Relaxed crystal structures

AgCu2VSe4 (P-42m), relaxed in r2SCAN+rVV10:
{"group": "P-42m", "cell": {"a": 5.564, "c": 6.004}, "sites": [["Ag", "1a", 0, 0, 0], ["Cu", "2f", 0.5, 0, 0.5], ["V", "1c", 0, 0, 0.5], ["Se", "4n", 0.2495, 0.2495, 0.2804]]}

CuScO2 (R-3m), relaxed in PBE:
{"group": "R-3m", "cell": {"a": 3.244, "c": 17.146}, "sites": [["Cu", "3a", 0, 0, 0], ["Sc", "3b", 0, 0, 0.5], ["O", "6c", 0, 0, 0.1073]]}

NaY2CuTe4 (R3m), relaxed in r2SCAN+rVV10:
{"group": "R3m", "cell": {"a": 4.357, "c": 42.909}, "sites": [["Na", "3a", 0, 0, 0], ["Te", "3a", 0, 0, 0.715], ["Y", "3a", 0, 0, 0.4223], ["Te", "3a", 0, 0, 0.132], ["Cu", "3a", 0, 0, 0.8147], ["Te", "3a", 0, 0, 0.8745], ["Y", "3a", 0, 0, 0.5809], ["Te", "3a", 0, 0, 0.2895]]}

LiY2CuTe4 (R3m), relaxed in r2SCAN+rVV10:
{"group": "R3m", "cell": {"a": 4.323, "c": 41.657}, "sites": [["Li", "3a", 0, 0, 0], ["Te", "3a", 0, 0, 0.7125], ["Y", "3a", 0, 0, 0.4212], ["Te", "3a", 0, 0, 0.1327], ["Cu", "3a", 0, 0, 0.8161], ["Te", "3a", 0, 0, 0.8778], ["Y", "3a", 0, 0, 0.5856], ["Te", "3a", 0, 0, 0.2964]]}

LiY2CuTe4 (P3m1), relaxed in r2SCAN+rVV10:
{"group": "P3m1", "cell": {"a": 4.346, "c": 14.334}, "sites": [["Y", "1a", 0, 0, 0], ["Te", "1b", "1/3", "2/3", 0.1325], ["Cu", "1c", "2/3", "1/3", 0.1778], ["Te", "1c", "2/3", "1/3", 0.3596], ["Y", "1a", 0, 0, 0.4768], ["Te", "1b", "1/3", "2/3", 0.6075], ["Li", "1c", "2/3", "1/3", 0.6939], ["Te", "1c", "2/3", "1/3", 0.8825]]}

YCuTeSe (P3m1), relaxed in r2SCAN:
{"group": "P3m1", "cell": {"a": 4.268, "c": 6.556}, "sites": [["Y", "1a", 0, 0, 0], ["Te", "1b", "1/3", "2/3", 0.2989], ["Cu", "1c", "2/3", "1/3", 0.4148], ["Se", "1c", "2/3", "1/3", 0.7869]]}

AgY2CuTe4 (P3m1), relaxed in r2SCAN+rVV10:
{"group": "P3m1", "cell": {"a": 4.382, "c": 14.2}, "sites": [["Y", "1a", 0, 0, 0], ["Te", "1b", "1/3", "2/3", 0.1322], ["Cu", "1c", "2/3", "1/3", 0.1773], ["Te", "1c", "2/3", "1/3", 0.3603], ["Y", "1a", 0, 0, 0.478], ["Te", "1b", "1/3", "2/3", 0.6066], ["Ag", "1c", "2/3", "1/3", 0.6913], ["Te", "1c", "2/3", "1/3", 0.883]]}

YCuMgTe3 (R3m), relaxed in r2SCAN:
{"group": "R3m", "cell": {"a": 4.416, "c": 32.055}, "sites": [["Y", "3a", 0, 0, 0], ["Te", "3a", 0, 0, 0.3905], ["Cu", "3a", 0, 0, 0.7471], ["Te", "3a", 0, 0, 0.8278], ["Mg", "3a", 0, 0, 0.5253], ["Te", "3a", 0, 0, 0.6139]]}

YCuOSe (P4/nmm), relaxed in PBE:
{"group": "P4/nmm", "origin": 2, "cell": {"a": 3.893, "c": 8.791}, "sites": [["Y", "2c", 0.25, 0.25, 0.1272], ["Cu", "2b", 0.75, 0.25, 0.5], ["O", "2a", 0.75, 0.25, 0], ["Se", "2c", 0.25, 0.25, 0.6827]]}
